Relaxed structures: amorphous In50Zn30Ga20 oxide

A learned potential made each cell by melting and quenching, and DFT then relaxed it at 0 K.

A cell of the glass, with its volume free (Ga9In21O58Zn13), relaxed in r2SCAN+rVV10:
101
Lattice="10.9079 0 0 0 10.9079 0 0 0 10.9079" pbc="T T T"
O 8.884 7.006 0.04
Ga 9.16 0.126 0.126
O 5.491 3.364 0.082
O 4.715 0.514 0.201
O 3.354 5.63 0.249
O 10.848 9.818 0.501
O 1.08 7.291 0.604
O 6.58 6.328 0.654
O 2.18 0.927 0.847
O 10.152 1.489 1.069
In 5.059 5.036 1.287
In 6.481 0.703 1.434
O 10.525 4.766 1.384
Zn 5.75 8.257 1.367
O 8.129 10.235 1.417
In 1.626 5.391 1.503
Ga 3.645 0.018 1.697
Ga 8.185 6.819 1.8
O 2.683 9.271 1.941
In 0.976 2.027 2.195
In 0.606 8.666 2.154
O 2.345 3.59 2.328
O 5.355 10.022 2.343
O 4.696 6.999 2.576
Zn 9.109 1.546 2.706
O 9.751 7.628 2.696
O 7.164 8.067 2.827
O 7.257 2.006 2.871
Zn 8.713 9.282 2.964
Ga 9.857 4.726 3.056
O 8.088 5.331 3.121
Ga 3.242 7.944 3.142
O 3.863 1.103 3.194
O 5.226 4.429 3.254
O 1.989 6.611 3.336
O 10.304 2.954 3.549
O 1.144 0.692 3.808
O 9.123 10.885 4.001
In 3.669 3.019 4.054
In 7.014 3.573 4.219
O 0.662 8.912 4.222
In 5.894 9.288 4.246
Zn 5.291 6.182 4.273
O 10.631 5.481 4.513
O 3.824 8.922 4.61
In 2.86 10.747 4.648
Ga 0.028 7.28 4.906
Zn 8.061 6.598 5.025
Zn 2.538 5.803 5.222
O 2.258 3.924 5.285
O 6.365 7.601 5.348
In 10.897 10.635 5.271
Ga 8.089 0.638 5.402
O 5.341 3.084 5.41
In 0.272 3.446 5.445
O 8.343 2.431 5.629
O 6.384 10.897 5.575
O 9.352 7.782 5.787
O 3.428 1.393 5.879
O 7.342 5.006 5.901
O 4.367 5.901 5.98
O 1.383 7.024 6.22
O 0.33 1.605 6.535
O 1.699 10.159 6.55
O 9.171 10.555 6.636
In 5.362 1.48 6.736
Zn 5.523 4.495 6.877
O 10.489 4.503 7.093
Zn 2.435 8.447 7.22
In 8.488 3.913 7.299
In 5.429 7.359 7.252
In 2.252 1.104 7.544
O 4.304 9.017 7.565
In 8.971 8.673 7.711
O 6.404 2.96 7.887
In 0.683 6.023 8.013
In 9.935 0.952 8.137
O 7.227 7.786 8.422
O 4.254 0.931 8.457
O 2.629 6.735 8.584
O 10.577 7.729 8.579
O 5.479 5.727 8.654
O 9.122 2.632 8.822
O 2.932 3.261 9.02
O 0.907 1.198 9.238
Zn 3.649 5.075 9.18
O 9.37 10.243 9.321
O 8.118 4.909 9.406
In 4.511 10.019 9.408
Zn 1.04 3.137 9.52
Ga 7.072 6.437 9.729
O 2.392 9.618 9.665
In 7.22 2.998 9.842
O 0.571 4.895 9.81
Zn 4.162 2.205 10.118
Zn 10.384 8.13 10.426
Zn 9.735 5.214 10.538
In 2.858 7.659 10.468
O 7.575 1.175 10.64
O 4.846 8.361 10.581
Ga 1.29 10.785 10.551

A cell of the glass, with its volume free (Ga8In22O58Zn13), relaxed in r2SCAN+rVV10:
101
Lattice="10.7678 0 0 0 10.7678 0 0 0 10.7678" pbc="T T T"
O 4.632 7.869 0.244
O 3 10.204 0.273
O 3.69 2.449 0.546
In 8.506 4.398 0.698
In 0.745 6.515 0.68
In 9.463 9.617 0.663
O 0.259 0.255 0.908
O 0.476 8.441 1.027
Zn 7.235 7.256 1.103
In 6.182 9.999 1.141
O 4.726 5.211 1.21
Zn 0.012 2.019 1.383
In 2.795 4.249 1.538
O 6.196 2.837 1.793
O 8.089 0.056 1.887
O 10.227 5.376 1.939
O 9.144 2.858 2.009
In 1.706 9.95 1.95
Ga 4.363 1.781 2.205
O 7.45 5.505 2.194
In 4.142 7.268 2.243
O 2.262 6.204 2.326
O 8.783 8.39 2.285
O 1.238 3.088 2.502
O 6.078 8.187 2.45
O 5.297 0.296 2.711
Zn 7.608 1.811 2.771
Ga 5.807 4.51 2.776
O 2.767 0.81 2.972
O 3.086 8.88 3.099
O 4.017 3.397 3.171
Zn 10.383 3.871 3.224
In 9.295 6.683 3.188
Ga 8.738 9.934 3.49
O 5.046 6 3.798
O 10.541 10.475 3.904
Ga 3.951 10.372 4.095
Zn 1.621 6.384 4.179
In 2.364 2.458 4.275
O 6.583 3.501 4.381
O 0.09 7.489 4.379
O 8.011 0.772 4.472
In 6.457 7.591 4.505
O 1.902 4.507 4.897
O 8.226 6.26 4.9
O 9.697 3.411 4.987
O 8.153 8.88 4.968
Zn 0.986 9.231 4.95
O 5.338 9.441 5.039
Zn 3.796 5.379 5.147
O 4.082 1.42 5.234
Zn 8.022 4.412 5.277
In 9.927 1.17 5.356
O 2.673 9.921 5.542
Ga 5.413 2.637 5.557
O 2.771 6.972 5.813
Zn 7.048 10.398 5.785
O 1.118 1.863 5.909
In 9.494 7.527 6.157
In 0.462 3.962 6.393
O 4.572 4.124 6.367
O 5.753 7.007 6.406
In 4.207 8.414 6.538
O 10.714 9.175 6.643
Zn 2.48 0.547 6.897
O 10.727 5.948 6.948
O 6.275 1.967 7.078
O 9.021 1.087 7.231
Zn 5.86 5.337 7.267
O 7.777 4.82 7.395
O 6.648 9.857 7.557
In 1.882 6.449 7.666
In 7.995 2.802 7.925
Zn 3.655 3.56 8.026
O 1.89 4.334 8.01
O 8.765 7.577 8.124
O 3.805 9.741 8.069
O 10.166 3.291 8.151
In 5.308 0.44 8.275
O 3.527 1.67 8.325
Ga 0.28 9.272 8.416
O 1.274 0.135 8.513
O 3.81 6.859 8.532
Ga 8.573 5.913 8.791
Zn 7.816 9.119 8.802
In 10.309 1.25 8.884
O 5.199 4.198 9.067
O 1.274 7.882 9.127
Ga 0.604 4.13 9.438
O 9.603 10.04 9.354
In 3.21 8.633 9.713
O 7.862 2.929 10.006
O 9.937 5.326 9.99
In 2.471 1.16 10.096
In 5.087 6.038 10.067
O 7.277 5.945 10.203
O 5.774 0.648 10.301
O 0.732 2.428 10.254
In 5.796 2.736 10.506
O 1.845 5.034 10.576
O 7.503 8.85 10.698

A cell of the glass, with its volume free (Ga9In21O58Zn13), relaxed in r2SCAN+rVV10:
101
Lattice="10.893 0 0 0 10.893 0 0 0 10.893" pbc="T T T"
O 2.668 10.171 0.063
Ga 5.785 7.433 0.278
O 9.971 5.365 0.58
In 4.66 10.495 0.639
O 7.506 7.129 0.736
O 0.152 10.859 0.689
Ga 9.246 0.206 0.751
O 0.847 2.995 0.774
O 1.637 6.958 0.829
Zn 5.159 2.725 0.898
In 1.09 9.002 0.873
In 1.935 1.178 0.967
O 10.05 8.045 1.086
O 8.82 2.012 1.176
In 3.227 5.395 1.237
O 3.928 1.41 1.673
O 4.681 6.89 1.714
Ga 0.194 6.197 1.799
O 8.138 10.025 1.755
Ga 8.405 8.218 2.007
O 4.788 4.218 2.196
O 6.394 1.805 2.327
O 5.377 9.542 2.275
O 1.568 4.83 2.53
Ga 0.684 3.167 2.651
O 2.046 9.28 2.73
O 1.475 1.594 3.04
Zn 6.814 10.793 3.015
In 8.126 2.63 3.244
In 5.994 5.772 3.197
In 3.936 8.38 3.196
O 10.493 6.837 3.41
O 7.523 7.399 3.372
In 4.792 2.422 3.688
O 10.081 3.478 3.674
O 7.606 4.687 3.989
Zn 2.115 10.881 3.965
O 8.718 0.817 4.097
O 2.533 6.884 4.103
Zn 2.491 4.98 4.274
Zn 8.99 6.143 4.447
In 0.864 8.161 4.39
O 5.197 7.114 4.609
O 3.58 1.123 4.843
O 4.184 4.193 4.833
O 0.493 10.117 4.806
O 6.343 10.293 4.869
O 6.501 2.357 4.964
O 3.349 9.24 5.139
Ga 10.051 0.338 5.254
In 6.778 8.315 5.298
Ga 10.419 3.523 5.547
O 1.438 3.985 5.604
O 8.69 7.791 5.633
Zn 3.56 7.42 5.748
Zn 7.385 0.888 5.9
Zn 7.292 3.877 5.876
O 0.224 1.71 6.081
O 10.042 5.382 6.06
In 2.286 2.026 6.226
In 4.643 10.524 6.161
O 0.77 7.624 6.462
O 8.899 3.052 6.604
Ga 4.343 4.561 6.646
Zn 1.127 5.672 6.718
O 8.929 10.845 6.73
O 6.098 4.681 7.145
O 3.446 6.126 7.118
O 5.579 8.726 7.177
In 9.37 7.189 7.395
O 3.282 0.493 7.528
O 6.111 0.634 7.501
O 3.444 3.216 7.603
Ga 1.021 8.633 7.986
Zn 9.686 4.119 8.102
In 9.96 0.828 8.264
O 0.661 10.374 8.314
O 0.699 4.973 8.467
In 4.46 7.542 8.519
In 4.688 1.751 8.705
O 8.607 5.7 8.686
O 8.185 8.373 8.816
In 6.886 9.949 8.823
O 2.532 8.131 8.924
O 10.798 2.53 9.059
In 6.739 4.735 9.129
O 10.803 7.551 9.06
Zn 2.331 10.823 9.138
In 1.885 3.463 9.294
O 8.219 3.32 9.603
Zn 1.526 6.43 9.68
O 8.592 0.285 9.837
O 5.48 6.236 9.775
O 2.824 1.74 9.921
O 5.551 3.203 9.997
O 5.307 8.881 10.136
O 5.854 0.562 10.158
O 2.856 5.043 10.189
In 9.119 7.062 10.279
Zn 7.324 1.823 10.4
In 9.874 3.384 10.86

A cell of the glass, with its volume free (Ga8In22O58Zn13), relaxed in r2SCAN+rVV10:
101
Lattice="10.9523 0 0 0 10.9523 0 0 0 10.9523" pbc="T T T"
O 9.088 9.361 0.349
O 4.293 1.373 0.431
O 9.011 3.829 0.445
In 7.208 5.264 0.515
O 0.969 5.961 0.561
Zn 4.849 3.294 0.817
Zn 7.655 2.367 0.926
O 0.342 10.879 0.95
In 2.228 1.023 0.986
Zn 1.948 7.661 0.983
O 6.064 10.27 1.142
O 3.803 7.63 1.21
In 10.055 5.396 1.443
O 3.14 4.061 1.46
Ga 10.646 9.167 1.638
O 5.564 5.266 1.846
In 7.924 10.186 2.007
Zn 3.828 5.922 2.087
O 1.015 2.19 2.305
O 10.056 7.372 2.323
In 5.133 0.713 2.386
Zn 10.415 1.127 2.352
O 8.483 1.32 2.432
O 6.058 2.607 2.384
O 1.309 8.568 2.541
O 8.145 5.302 2.555
O 3.226 0.086 2.673
O 7.113 8.554 2.944
O 9.82 10.091 3.079
In 1.9 3.835 3.163
O 10.949 4.775 3.278
In 6.327 4.414 3.536
O 2.497 5.932 3.465
In 8.345 7.119 3.598
In 2.462 9.609 3.94
In 0.635 6.851 3.951
O 6.263 0.074 4.097
In 6.035 8.885 4.647
In 7.73 1.441 4.654
O 1.301 0.199 4.761
O 7.71 3.532 4.85
In 9.599 4.325 4.815
O 3.946 8.373 4.794
O 4.819 4.771 4.994
O 6.721 6.789 4.963
O 2.446 3.282 5.072
Zn 3.548 6.358 5.101
O 9.689 6.421 5.08
In 10.349 10.16 5.107
O 0.783 8.577 5.192
O 9.584 1.089 5.511
Ga 2.066 1.566 5.634
O 8.58 9.192 5.816
O 3.999 1.583 6.022
O 1.707 6.241 6.041
Ga 4.131 3.512 6.196
O 10.734 3.584 6.28
O 5.648 9.717 6.589
In 6.393 5.674 6.692
Zn 9.089 7.456 6.652
Ga 5.317 0.574 6.771
O 7.082 1.111 6.83
Ga 1.271 7.87 6.908
Zn 1.17 4.587 7.044
Zn 4.16 8.581 6.969
O 4.55 6.676 7.079
Zn 7.673 10.134 7.204
O 1.375 1.578 7.338
O 5.728 3.795 7.321
In 10.177 1.877 7.397
O 2.433 9.319 7.387
O 3.02 4.075 7.684
O 7.775 6.705 7.844
O 10.586 7.851 7.828
O 8.761 3.099 8.338
Ga 3.479 5.796 8.276
O 4.872 1.045 8.563
O 2.169 7.095 8.613
O 10.051 0.208 8.691
In 6.783 2.589 8.707
In 2.836 1.607 8.779
O 0.51 4.772 9.023
O 7.285 9.689 9.041
Ga 2.545 9.037 9.265
Zn 9.655 4.19 9.57
In 0.204 6.82 9.563
In 8.028 7.854 9.638
O 4.396 8.848 9.585
O 2.349 10.817 9.868
Zn 0.37 10.584 9.96
Zn 8.65 10.858 9.952
O 3.915 5.634 10.056
In 5.505 10.754 10.193
O 7.28 1.188 10.308
O 1.814 2.46 10.326
O 9.235 6.294 10.411
O 1.007 8.611 10.427
O 6.307 3.662 10.508
In 2.098 4.446 10.598
Ga 4.711 7.312 10.632
O 6.494 7.036 10.704

A cell of the glass, with its volume free (Ga9In21O57Zn12), relaxed in r2SCAN+rVV10:
99
Lattice="10.79 0 0 0 10.79 0 0 0 10.79" pbc="T T T"
In 0.105 2.787 0.049
In 7.827 5.904 0.206
In 4.993 8.338 0.17
O 5.049 1.789 0.253
O 9.655 6.985 0.428
O 1.873 1.345 0.646
O 6.399 4.436 0.681
In 6.968 0.758 0.818
O 1.351 4.244 0.831
O 0.161 9.396 0.816
O 9.337 4.319 1.041
Zn 1.986 8.885 1.307
Zn 3.67 0.788 1.382
O 1.919 6.954 1.529
In 0.109 5.714 1.723
O 10.213 1.836 1.789
O 3.842 4.884 1.811
In 9.335 8.572 1.879
O 7.833 10.016 2.046
O 4.589 8.223 2.129
O 7.487 7.319 2.296
Ga 0.978 0.828 2.412
Zn 2.503 3.651 2.44
O 5.241 0.291 2.532
O 7.45 1.934 2.511
Ga 8.875 3.178 2.456
Zn 5.806 4.547 2.523
O 2.443 10.323 2.51
In 3.547 6.63 2.948
Zn 6.32 8.792 2.968
O 7.789 4.646 3.291
O 10.009 6.956 3.294
O 1.993 2.106 3.414
O 1.017 4.793 3.553
In 8.606 0.438 3.664
Ga 8.198 6.411 3.699
O 10.592 10.723 3.718
Ga 5.766 1.561 3.801
O 5.118 3.24 3.784
Zn 3.805 10.159 3.875
O 5.148 5.894 4.185
O 9.521 2.796 4.258
Zn 0.641 3.073 4.473
O 5.111 8.807 4.622
O 2.534 7.179 4.698
O 8.065 9.268 4.694
In 0.57 6.261 4.944
O 7.163 1.093 5.058
Zn 8.452 4.086 5.136
O 4.67 0.698 5.197
Ga 5.095 4.375 5.304
O 2.172 10.409 5.46
O 8.441 6.257 5.552
Zn 4.596 7.22 5.721
In 0.174 0.09 5.776
O 0.335 8.181 5.848
Ga 2.146 8.629 5.84
In 6.326 9.944 5.824
O 6.833 3.982 6.121
In 3.038 1.527 6.167
O 0.948 2.034 6.168
O 3.71 3.501 6.231
In 9.082 8.334 6.353
O 0.224 4.987 6.585
In 6.953 2.067 6.947
O 5.066 5.725 6.897
O 3.522 8.321 7.001
O 9.434 10.404 7.026
O 6.992 8.157 7.116
In 7.106 5.983 7.314
Zn 0 2.995 7.525
O 8.89 2.258 7.592
O 6.436 0.099 7.694
Zn 4.166 4.286 7.908
O 3.145 0.911 8.207
O 9.486 7.165 8.158
Ga 10.7 5.733 8.264
O 5.731 2.774 8.561
O 1.059 9.366 8.558
Ga 9.254 0.669 8.728
In 2.691 8.077 8.837
O 7.621 5.061 9.041
In 7.193 9.102 8.952
In 4.959 0.821 9.094
O 10.389 4.092 9.114
O 0.136 1.443 9.154
Zn 8.396 3.377 9.263
O 1.237 6.553 9.316
In 1.757 0.22 9.648
O 8.948 9.843 9.633
O 3.682 4.047 9.688
In 10.439 8.343 9.738
O 4.033 6.892 9.846
O 8.176 1.646 10.09
Ga 5.325 3.512 10.334
O 6.811 7.571 10.274
O 5.923 10.156 10.291
O 3.148 9.529 10.479
In 2.739 5.551 10.76

A cell of the glass, with its volume free (Ga8In22O58Zn13), relaxed in r2SCAN+rVV10:
101
Lattice="10.8561 0 0 0 10.8561 0 0 0 10.8561" pbc="T T T"
O 9.307 0.223 0.16
O 4.301 1.057 0.326
In 8.214 7.07 0.374
O 10.795 2.957 0.531
O 4.171 8.848 0.648
O 10.829 5.762 0.7
O 3.139 6.145 0.942
O 6.578 10.238 1.006
In 1.707 4.565 1.144
Ga 4.898 5.6 1.062
Ga 2.655 7.947 1.114
In 6.392 1.582 1.284
In 9.261 4.163 1.326
O 9.582 8.414 1.262
O 6.311 6.817 1.48
O 2.363 2.759 1.841
Ga 3.414 1.254 1.925
In 0.538 1.55 1.982
In 8.547 10.173 1.954
O 7.437 3.48 2.211
In 5.666 8.676 2.156
O 8.809 5.908 2.515
In 10.747 6.875 2.498
O 10.508 10.621 2.508
O 4.94 4.863 2.72
O 1.749 8.158 2.711
O 7.557 0.901 2.932
O 4.958 1.539 2.98
O 1.133 5.193 3.028
O 2.193 0.41 3.061
O 10.138 2.764 3.227
In 6.915 5.433 3.292
O 7.394 9.195 3.478
O 4.543 9.283 3.739
Zn 4.797 3.31 3.838
In 0.623 9.577 3.938
In 8.112 2.519 4.087
In 5.95 10.796 4.272
O 10.441 7.686 4.401
Ga 2.022 4.872 4.572
Zn 3.167 8.18 4.574
O 6.525 3.885 4.834
O 6.829 6.864 4.805
Zn 2.835 0.527 4.856
Zn 0.293 2.632 4.897
O 3.179 3.45 4.866
In 8.501 8.303 5.006
O 2.266 6.571 5.27
O 1.989 9.605 5.519
O 7.072 1.082 5.566
O 10.014 10.089 5.608
O 9.407 2.288 5.795
O 0.592 4.416 5.758
O 4.448 0.359 5.9
O 1.479 1.496 6.061
Zn 8.764 0.48 6.267
In 0.15 6.522 6.262
Ga 6.061 7.605 6.301
O 4.292 8.051 6.376
O 7.062 9.156 6.582
In 5.948 4.337 6.819
O 9.107 7.359 6.771
In 3.09 2.784 6.906
Zn 3.128 6.576 7.079
Zn 3.867 9.778 7.112
In 0.737 10.531 7.067
O 3.803 4.771 7.318
In 6.059 0.825 7.419
In 9.702 3.469 7.394
O 5.108 2.598 7.579
O 6.419 6.295 7.598
O 7.718 3.981 7.929
O 1.324 7.177 7.88
O 10.259 5.27 8.002
O 7.992 0.312 8.162
Zn 8.395 5.989 8.215
In 8.494 8.915 8.262
O 2.384 10.161 8.395
O 10.367 9.877 8.603
O 2.484 2.085 8.792
O 10.263 2.065 8.817
O 4.833 10.63 8.792
O 3.741 6.972 9.041
Zn 2.457 8.359 9.026
Zn 3.468 4.957 9.279
Zn 5.595 6.912 9.291
O 9.342 7.366 9.466
Ga 8.753 1.221 9.613
In 0.342 6.287 9.573
Ga 3.201 0.593 9.678
O 6.888 8.264 9.744
Ga 0.959 2.475 9.85
Zn 6.91 3.917 9.78
O 1.694 4.401 9.839
O 5.254 4.942 10.214
O 7.289 2.118 10.337
Zn 5.612 9.695 10.27
O 8.218 5.087 10.572
O 1.349 8.174 10.638
In 0.032 9.789 10.664
O 1.449 0.661 10.768
